Relaxed surfaces of ZnIn2Se4 (I-4)

Miller indices refer to the conventional cell with roughly a = 5.8 Å, c = 11.5 Å. A slab's termination, or an adsorbate's site, needn't be the most stable one. Unless it was free, the lattice is the bulk crystal's, which may come from another functional.

A (100) slab (8 In, 16 Se and 4 Zn atoms), relaxed in r2SCAN:
28
Lattice="5.7427 0 0 0 11.6152 0 0 0 26.1635" pbc="T T F"
Se 4.196 7.091 7.115
Se 1.373 10.296 7.067
In 5.722 8.601 8.396
Zn 3.212 6.258 9.039
In 2.52 11.123 9.107
Se 4.353 4.315 10.005
Se 1.272 1.535 10.133
Se 1.517 7.427 10.256
Se 4.427 10.036 10.346
In 0.032 5.808 11.624
Zn 5.717 0.057 11.66
In 2.893 2.918 11.658
Se 1.486 10.128 12.9
Se 4.133 7.326 12.993
Se 4.481 1.518 13.17
Se 1.385 4.321 13.263
In 2.839 0 14.539
Zn 2.897 5.864 14.503
In 5.722 8.726 14.506
Se 4.187 4.229 15.818
Se 1.354 1.619 15.907
Se 1.599 7.343 16.031
Se 4.261 10.123 16.159
Zn 5.402 0.45 17.124
In 0.351 5.315 17.056
In 2.892 2.794 17.768
Se 4.418 1.284 19.049
Se 1.498 4.489 19.096

A (102) slab (10 In, 20 Se and 5 Zn atoms), relaxed in r2SCAN with the first 7 atoms held:
35
Lattice="5.7427 0 0 0 16.3349 0 0 0 22.7481" pbc="T T F"
Se 1.493 6.295 11.253
In 0 0.092 11.414
In 0 4.175 11.414
Zn 0 8.259 11.414
Se 1.267 10.382 11.414
Se 1.605 2.134 11.495
Se 1.379 14.225 11.494
Se 0.963 6.14 6.309
Se 1.447 14.222 7.109
Se 1.707 2.043 7.19
Se 1.472 10.255 7.208
In 0.352 4.04 7.651
In 0.252 8.042 7.722
Zn 0.339 12.355 7.888
Se 4.409 0.146 9.186
In 2.795 14.445 9.221
Zn 2.839 2.06 9.293
Se 4.164 4.244 9.344
In 2.926 10.286 9.415
Se 4.166 7.991 9.496
Se 4.433 12.346 9.603
Se 4.212 12.443 13.23
Zn 2.874 14.486 13.424
Se 4.091 0.274 13.45
Se 4.268 3.985 13.533
In 2.828 10.157 13.536
In 2.849 6.218 13.579
Se 4.543 8.244 13.577
In 0.343 12.405 14.914
Zn 0.344 4.243 15.149
In 0.234 0.416 15.175
Se 1.413 6.265 15.626
Se 1.595 14.555 15.593
Se 1.46 10.331 15.702
Se 1.102 2.345 16.379

A (100) slab (12 In, 24 Se and 6 Zn atoms), relaxed in r2SCAN with the first 18 atoms held:
42
Lattice="5.7427 0 0 0 11.6152 0 0 0 31.9062" pbc="T T F"
Se 1.493 10.106 12.913
Se 4.138 7.317 13.025
Se 4.476 1.509 13.139
Se 1.379 4.298 13.251
In 2.871 0 14.517
Zn 2.871 5.808 14.517
In 0 8.711 14.517
Se 4.364 4.298 15.784
Se 1.267 1.509 15.896
Se 1.605 7.317 16.01
Se 4.25 10.106 16.122
Zn 0 0 17.389
In 2.871 2.904 17.389
In 0 5.808 17.389
Se 1.493 10.106 18.655
Se 4.138 7.317 18.768
Se 4.476 1.509 18.881
Se 1.379 4.298 18.993
Se 4.202 7.067 7.104
Se 1.385 10.273 7.059
In 5.726 8.582 8.38
Zn 3.211 6.248 9.032
In 2.522 11.097 9.106
Se 4.362 4.311 10
Se 1.271 1.509 10.121
Se 1.517 7.413 10.251
Se 4.433 10.011 10.338
In 2.883 2.915 11.631
In 0.022 5.813 11.633
Zn 5.726 0.022 11.655
In 2.85 0.005 20.273
Zn 2.888 5.83 20.251
In 5.731 8.723 20.275
Se 4.182 4.204 21.568
Se 1.355 1.606 21.655
Se 1.601 7.317 21.785
Se 4.252 10.119 21.906
In 0.349 5.289 22.8
Zn 5.403 0.44 22.874
In 2.888 2.774 23.526
Se 4.412 1.259 24.802
Se 1.487 4.465 24.847
